Relaxed structures: P42/m La2Pd2O5(110) on P42/mnm SnO2(101)

1 cell of La2Pd2O5(110) on 2 of SnO2(101), with [001] along [10-1]; the film is strained by +2.1% and +0.6% in the plane and −1.2% along its normal. The learned potential PET-MAD placed the film on the substrate, for up to three pairs of terminations. DFT then relaxed up to 6 Å on each side of the interface, with the rest of the substrate held and the rest of the film rigid, and the same atoms of each slab alone.

The interface (20 La, 106 O, 20 Pd and 28 Sn atoms), relaxed in r2SCAN+rVV10:
174
Lattice="0 5.7317 0 -9.5039 0 0 0 0 56" pbc="T T F"
O -8.627 0.989 7.451
O -3.876 0.989 7.451
O -8.009 3.851 7.45
O -3.257 3.851 7.45
Sn -7.309 2.227 8.324
Sn -2.557 2.227 8.324
Sn -9.322 5.092 8.324
Sn -4.57 5.092 8.324
O -6.218 0.513 9.022
O -1.466 0.513 9.022
O -5.663 3.379 9.024
O -0.911 3.379 9.024
O -8.049 2.027 10.205
O -3.297 2.027 10.205
O -8.584 4.892 10.206
O -3.832 4.892 10.206
Sn -7.097 0.357 10.931
Sn -2.345 0.357 10.931
Sn -4.784 3.222 10.931
Sn -0.032 3.222 10.931
O -6.204 4.433 11.75
O -1.452 4.433 11.75
O -5.679 1.568 11.752
O -0.927 1.568 11.752
O -8.052 0.232 12.779
O -3.3 0.232 12.779
O -8.58 3.098 12.779
O -3.828 3.098 12.779
Sn -4.752 1.436 13.591
Sn 0 1.436 13.591
Sn -7.128 4.302 13.591
Sn -2.376 4.302 13.591
O -6.204 2.64 14.403
O -1.452 2.64 14.403
O -5.676 5.506 14.403
O -0.923 5.506 14.403
O -8.58 1.306 15.436
O -3.828 1.306 15.436
O -8.052 4.172 15.436
O -3.3 4.172 15.436
Sn -7.128 2.51 16.248
Sn -2.376 2.51 16.248
Sn -4.752 5.376 16.248
Sn 0 5.376 16.248
O -6.204 0.848 17.06
O -1.452 0.848 17.06
O -5.676 3.714 17.06
O -0.923 3.714 17.06
O -8.052 2.38 18.093
O -3.3 2.38 18.093
O -8.58 5.246 18.093
O -3.828 5.246 18.093
Sn -7.128 0.718 18.905
Sn -2.376 0.718 18.905
Sn -4.752 3.584 18.905
Sn 0 3.584 18.905
O -5.676 1.922 19.718
O -0.923 1.922 19.718
O -6.204 4.788 19.718
O -1.452 4.788 19.718
O -8.052 0.621 20.749
O -3.307 0.551 20.739
O -3.812 3.411 20.747
O -8.589 3.502 20.752
Sn -0.003 1.853 21.542
Sn -4.7 1.744 21.571
Sn -2.417 4.616 21.556
Sn -7.126 4.719 21.573
O -0.992 0.174 22.242
O -6.187 2.989 22.205
O -5.637 0.125 22.413
O -1.436 3.036 22.434
O -8.573 1.582 23.348
O -8.089 4.458 23.417
O -3.863 1.72 23.512
O -3.228 4.584 23.491
Sn -6.958 2.665 23.989
Sn -0.202 5.649 24.029
Sn -2.318 2.909 24.353
Sn -4.757 5.691 24.367
O -5.86 4.05 24.941
O -6.454 1.046 24.989
O -1.182 1.342 25.065
O -0.724 4.125 25.165
O -3.657 0.302 26.103
O -3.155 3.115 26.242
La -7.563 4.822 26.615
Pd -4.66 1.859 26.885
La -1.174 1.938 27.433
Pd -2.928 4.728 27.542
O -6.001 0.491 27.566
O -5.956 3.339 27.555
O -8.862 0.492 28.064
O -8.844 3.372 28.09
Pd -5.435 4.79 28.85
O -2.332 0.421 28.964
La -7.175 1.942 29.042
O -2.268 3.452 29.03
Pd -3.646 1.937 29.522
La -0.127 4.795 29.813
O -5.026 0.576 30.154
O -5.018 3.3 30.165
O -7.92 0.529 31.033
O -7.92 3.347 31.04
La -3.338 4.809 31.153
Pd -9.3 1.936 31.543
O -1.197 0.45 31.919
O -1.199 3.403 31.927
La -5.86 1.952 32.169
Pd -7.488 4.808 32.431
O -4.1 0.516 32.88
O -4.099 3.375 32.882
Pd -0.703 4.804 33.327
La -2.342 1.935 33.592
O -7.001 0.48 33.834
O -6.998 3.432 33.842
Pd -8.402 1.946 34.217
La -4.827 4.807 34.621
O -0.308 0.555 34.716
O -0.32 3.326 34.72
O -3.123 0.558 35.709
O -3.135 3.326 35.714
La -8.123 4.811 35.806
Pd -4.548 1.936 36.21
O -5.949 0.45 36.586
O -5.951 3.403 36.593
La -1.108 1.952 36.836
Pd -2.736 4.808 37.097
O -8.851 0.516 37.547
O -8.851 3.375 37.548
Pd -5.455 4.804 37.994
La -7.094 1.935 38.259
O -2.249 0.48 38.5
O -2.246 3.432 38.509
Pd -3.65 1.946 38.884
La -0.075 4.807 39.288
O -5.06 0.555 39.383
O -5.071 3.326 39.387
O -7.875 0.558 40.376
O -7.887 3.326 40.381
La -3.37 4.811 40.473
Pd -9.3 1.936 40.877
O -1.197 0.45 41.253
O -1.199 3.403 41.26
La -5.86 1.952 41.503
Pd -7.488 4.808 41.764
O -4.1 0.516 42.214
O -4.099 3.375 42.215
Pd -0.703 4.804 42.661
La -2.342 1.935 42.926
O -7.001 0.48 43.167
O -6.998 3.432 43.176
Pd -8.402 1.946 43.551
La -4.823 4.814 43.93
O -0.292 0.546 44.063
O -0.291 3.341 44.068
O -3.097 0.557 45.028
O -3.095 3.343 45.029
La -8.096 4.808 45.16
Pd -4.535 1.951 45.448
O -5.948 0.486 45.829
O -5.957 3.409 45.829
La -1.119 1.949 46.137
Pd -2.73 4.817 46.428
O -8.889 0.485 47.075
O -8.889 3.409 47.072
Pd -5.44 4.812 47.258
La -6.849 1.943 47.552
O -2.239 0.522 47.813
O -2.238 3.379 47.812
Pd -3.758 1.949 48.182
La -0.493 4.814 48.422
O -5.184 0.575 48.561
O -5.192 3.316 48.56

The strained slab of P42/m La2Pd2O5(110) alone (20 La, 50 O and 20 Pd atoms), relaxed in r2SCAN+rVV10:
90
Lattice="0 5.7317 0 -9.5039 0 0 0 0 35.84" pbc="T T F"
O -3.009 0.598 6.907
O -3.009 3.302 6.908
La -7.625 4.814 7.04
Pd -4.454 1.95 7.286
O -5.936 0.519 7.689
O -5.936 3.381 7.69
La -1.34 1.949 7.904
Pd -2.752 4.816 8.209
O -8.786 0.487 8.377
O -8.785 3.408 8.377
Pd -5.42 4.817 9.059
La -7.066 1.947 9.328
O -2.205 0.488 9.629
O -2.205 3.413 9.63
Pd -3.631 1.951 10.003
La -0.08 4.813 10.252
O -5.067 0.569 10.451
O -5.067 3.333 10.451
O -7.883 0.552 11.384
O -7.884 3.344 11.391
La -3.341 4.818 11.523
Pd -9.276 1.946 11.91
O -1.173 0.46 12.286
O -1.175 3.412 12.293
La -5.836 1.962 12.536
Pd -7.463 4.818 12.797
O -4.075 0.526 13.247
O -4.075 3.385 13.248
Pd -0.679 4.814 13.694
La -2.318 1.945 13.959
O -6.976 0.49 14.2
O -6.973 3.442 14.209
Pd -8.377 1.956 14.584
La -4.802 4.817 14.988
O -0.284 0.565 15.082
O -0.295 3.336 15.087
O -3.099 0.568 16.076
O -3.111 3.336 16.081
La -8.098 4.821 16.173
Pd -4.524 1.946 16.577
O -5.925 0.46 16.953
O -5.927 3.412 16.96
La -1.084 1.962 17.203
Pd -2.711 4.818 17.464
O -8.827 0.526 17.913
O -8.826 3.385 17.915
Pd -5.431 4.814 18.361
La -7.069 1.945 18.626
O -2.224 0.49 18.867
O -2.221 3.442 18.876
Pd -3.626 1.956 19.251
O -5.036 0.565 19.749
La -0.05 4.817 19.655
O -5.047 3.336 19.754
O -7.851 0.568 20.743
O -7.863 3.336 20.748
La -3.346 4.821 20.84
Pd -9.276 1.946 21.244
O -1.173 0.46 21.62
O -1.175 3.412 21.627
La -5.836 1.962 21.869
Pd -7.463 4.818 22.131
O -4.075 0.526 22.58
O -4.075 3.385 22.582
Pd -0.679 4.814 23.028
La -2.318 1.945 23.293
O -6.976 0.49 23.534
O -6.973 3.442 23.543
Pd -8.377 1.956 23.918
La -4.799 4.824 24.297
O -0.268 0.556 24.43
O -0.267 3.351 24.435
O -3.073 0.567 25.395
O -3.071 3.353 25.396
La -8.072 4.818 25.527
Pd -4.511 1.961 25.815
O -5.924 0.496 26.196
O -5.933 3.419 26.196
La -1.095 1.959 26.504
Pd -2.706 4.827 26.794
O -8.864 0.495 27.442
O -8.864 3.419 27.439
Pd -5.416 4.822 27.624
La -6.824 1.952 27.919
O -2.214 0.532 28.18
O -2.214 3.389 28.179
Pd -3.734 1.959 28.549
La -0.469 4.823 28.789
O -5.16 0.585 28.927
O -5.168 3.326 28.927

The interface (20 La, 106 O, 20 Pd and 28 Sn atoms), relaxed in r2SCAN+rVV10:
174
Lattice="0 5.7317 0 -9.5039 0 0 0 0 57.6" pbc="T T F"
O -8.627 0.989 7.278
O -3.876 0.989 7.278
O -8.009 3.851 7.277
O -3.257 3.851 7.277
Sn -7.309 2.227 8.15
Sn -2.557 2.227 8.15
Sn -9.322 5.092 8.151
Sn -4.57 5.092 8.151
O -6.218 0.513 8.849
O -1.466 0.513 8.849
O -5.663 3.379 8.851
O -0.911 3.379 8.851
O -8.049 2.027 10.032
O -3.297 2.027 10.032
O -8.584 4.892 10.033
O -3.832 4.892 10.033
Sn -7.097 0.357 10.758
Sn -2.345 0.357 10.758
Sn -4.784 3.222 10.758
Sn -0.032 3.222 10.758
O -5.679 1.568 11.579
O -0.927 1.568 11.579
O -6.204 4.433 11.577
O -1.452 4.433 11.577
O -8.052 0.232 12.606
O -3.3 0.232 12.606
O -8.58 3.098 12.606
O -3.828 3.098 12.606
Sn -4.752 1.436 13.418
Sn 0 1.436 13.418
Sn -7.128 4.302 13.418
Sn -2.376 4.302 13.418
O -6.204 2.64 14.23
O -1.452 2.64 14.23
O -5.676 5.506 14.23
O -0.923 5.506 14.23
O -8.58 1.306 15.263
O -3.828 1.306 15.263
O -8.052 4.172 15.263
O -3.3 4.172 15.263
Sn -7.128 2.51 16.075
Sn -2.376 2.51 16.075
Sn -4.752 5.376 16.075
Sn 0 5.376 16.075
O -6.204 0.848 16.887
O -1.452 0.848 16.887
O -5.676 3.714 16.887
O -0.923 3.714 16.887
O -8.052 2.38 17.92
O -3.3 2.38 17.92
O -8.58 5.246 17.92
O -3.828 5.246 17.92
Sn -7.128 0.718 18.732
Sn -2.376 0.718 18.732
Sn -4.752 3.584 18.732
Sn 0 3.584 18.732
O -5.676 1.922 19.544
O -0.923 1.922 19.544
O -6.204 4.788 19.544
O -1.452 4.788 19.544
O -8.052 0.596 20.574
O -3.3 0.582 20.589
O -3.831 3.45 20.588
O -8.583 3.454 20.575
Sn -9.499 1.786 21.368
Sn -4.713 1.787 21.41
Sn -2.407 4.641 21.401
Sn -7.15 4.673 21.37
O -0.961 0.132 22.142
O -6.201 2.998 22.124
O -5.676 0.13 22.187
O -1.427 2.997 22.181
O -8.08 4.519 23.244
O -8.619 1.608 23.258
O -3.819 1.662 23.363
O -3.263 4.488 23.35
Sn -7.097 2.791 23.91
Sn -4.866 5.649 24.043
Sn -0.183 5.638 23.995
Sn -2.139 2.786 24.081
O -6.215 1.251 24.883
O -5.793 4.052 24.861
O -1.389 1.17 24.959
O -0.826 4.042 24.966
La -5.136 2.549 26.73
O -3.301 1.13 27.397
O -3.281 3.971 27.369
Pd -4.607 5.415 27.928
O -5.999 1.108 28.383
O -5.999 3.977 28.368
La -1.305 5.412 28.366
Pd -2.921 2.553 28.792
O -9.151 1.032 29.146
O -9.152 4.058 29.148
Pd -5.582 2.547 29.768
La -7.429 5.408 29.81
O -2.414 3.973 30.146
O -2.419 1.136 30.15
Pd -3.818 5.417 30.557
La -0.218 2.545 30.747
O -5.209 1.065 31.099
O -5.209 4.036 31.094
O -8.055 1.067 32.016
O -8.053 4.026 32.01
La -3.469 2.551 32.135
Pd -9.464 5.41 32.508
O -1.363 1.145 32.892
O -1.361 3.924 32.884
La -6.024 5.426 33.134
Pd -7.652 2.551 33.396
O -4.263 1.118 33.847
O -4.263 3.991 33.845
Pd -0.867 2.546 34.292
La -2.506 5.409 34.557
O -7.161 1.175 34.807
O -7.165 3.954 34.799
Pd -8.566 5.42 35.182
La -4.99 2.55 35.587
O -0.483 1.069 35.685
O -0.472 4.029 35.681
O -3.299 1.068 36.679
O -3.287 4.032 36.674
La -8.286 2.553 36.771
Pd -4.712 5.41 37.175
O -6.115 1.145 37.559
O -6.113 3.924 37.551
La -1.272 5.426 37.801
Pd -2.9 2.551 38.063
O -9.015 1.118 38.514
O -9.015 3.991 38.512
Pd -5.619 2.546 38.959
La -7.258 5.409 39.224
O -2.41 1.175 39.474
O -2.413 3.954 39.466
Pd -3.814 5.42 39.849
La -0.238 2.55 40.253
O -5.224 4.029 40.348
O -5.235 1.069 40.352
O -8.051 1.068 41.346
O -8.039 4.032 41.341
La -3.534 2.553 41.438
Pd -9.464 5.41 41.842
O -1.363 1.145 42.225
O -1.361 3.924 42.218
La -6.024 5.426 42.468
Pd -7.652 2.551 42.73
O -4.263 1.118 43.18
O -4.263 3.991 43.179
Pd -0.867 2.546 43.626
La -2.506 5.409 43.891
O -7.161 1.175 44.141
O -7.165 3.954 44.132
Pd -8.566 5.42 44.516
La -5.023 2.555 44.89
O -0.481 1.067 45.01
O -0.482 4.037 45.003
O -3.264 1.087 45.987
O -3.267 4.031 45.987
La -8.338 2.555 46.194
Pd -4.667 5.425 46.471
O -6.077 1.159 46.833
O -6.073 3.957 46.833
La -1.139 5.426 47.204
Pd -2.91 2.559 47.342
O -8.915 1.052 47.82
O -8.913 4.067 47.817
Pd -5.633 2.558 48.225
La -7.246 5.423 48.457
O -2.549 1.145 48.806
O -2.551 3.974 48.809
Pd -3.94 5.426 49.21
O -5.287 1.152 49.69
O -5.287 3.966 49.691
La -3.564 2.556 50.297

The strained slab of P42/m La2Pd2O5(110) alone (20 La, 50 O and 20 Pd atoms), relaxed in r2SCAN+rVV10:
90
Lattice="0 5.7317 0 -9.5039 0 0 0 0 38.4" pbc="T T F"
La -4.997 2.545 7.419
O -3.256 1.138 8.023
O -3.257 3.954 8.023
Pd -4.587 5.412 8.542
O -5.981 1.128 8.916
O -5.982 3.964 8.915
La -1.304 5.411 9.251
Pd -2.885 2.546 9.481
O -9.125 1.034 9.871
O -9.127 4.052 9.87
Pd -5.594 2.547 10.372
La -7.399 5.408 10.514
O -2.435 1.147 10.869
O -2.436 3.946 10.869
Pd -3.849 5.413 11.229
La -0.187 2.544 11.526
O -5.243 1.07 11.726
O -5.243 4.024 11.726
O -8.044 1.054 12.694
O -8.043 4.034 12.687
La -3.489 2.548 12.838
Pd -9.47 5.407 13.195
O -1.369 1.143 13.578
O -1.367 3.921 13.571
La -6.03 5.424 13.82
Pd -7.657 2.548 14.082
O -4.269 1.115 14.533
O -4.269 3.988 14.531
Pd -0.873 2.544 14.978
La -2.512 5.407 15.243
O -7.168 1.172 15.493
O -7.17 3.951 15.485
Pd -8.572 5.418 15.869
La -4.996 2.547 16.273
O -0.489 1.066 16.372
O -0.478 4.026 16.367
O -3.305 1.066 17.366
O -3.293 4.029 17.36
La -8.292 2.551 17.458
Pd -4.718 5.407 17.861
O -6.121 1.143 18.245
O -6.119 3.921 18.238
La -1.278 5.424 18.487
Pd -2.906 2.548 18.749
O -9.021 1.115 19.2
O -9.021 3.988 19.198
Pd -5.625 2.544 19.645
La -7.264 5.407 19.91
O -2.416 1.172 20.16
O -2.418 3.951 20.152
Pd -3.82 5.418 20.536
La -0.244 2.547 20.94
O -5.241 1.066 21.038
O -5.23 4.026 21.034
O -8.057 1.066 22.032
O -8.045 4.029 22.027
La -3.54 2.551 22.125
Pd -9.47 5.407 22.528
O -1.369 1.143 22.912
O -1.367 3.921 22.904
La -6.03 5.424 23.154
Pd -7.657 2.548 23.416
O -4.269 1.115 23.867
O -4.269 3.988 23.865
Pd -0.873 2.544 24.312
La -2.512 5.407 24.577
O -7.168 1.172 24.827
O -7.17 3.951 24.819
Pd -8.572 5.418 25.203
La -5.029 2.553 25.576
O -0.487 1.064 25.696
O -0.488 4.035 25.689
O -3.27 1.084 26.673
O -3.273 4.028 26.673
La -8.344 2.553 26.88
Pd -4.673 5.423 27.157
O -6.083 1.157 27.519
O -6.079 3.954 27.519
La -1.145 5.423 27.89
Pd -2.916 2.557 28.029
O -8.921 1.05 28.506
O -8.919 4.065 28.503
Pd -5.639 2.556 28.912
La -7.252 5.42 29.143
O -2.555 1.142 29.492
O -2.557 3.972 29.495
Pd -3.946 5.423 29.896
O -5.293 1.149 30.376
O -5.292 3.963 30.377
La -3.57 2.554 30.983
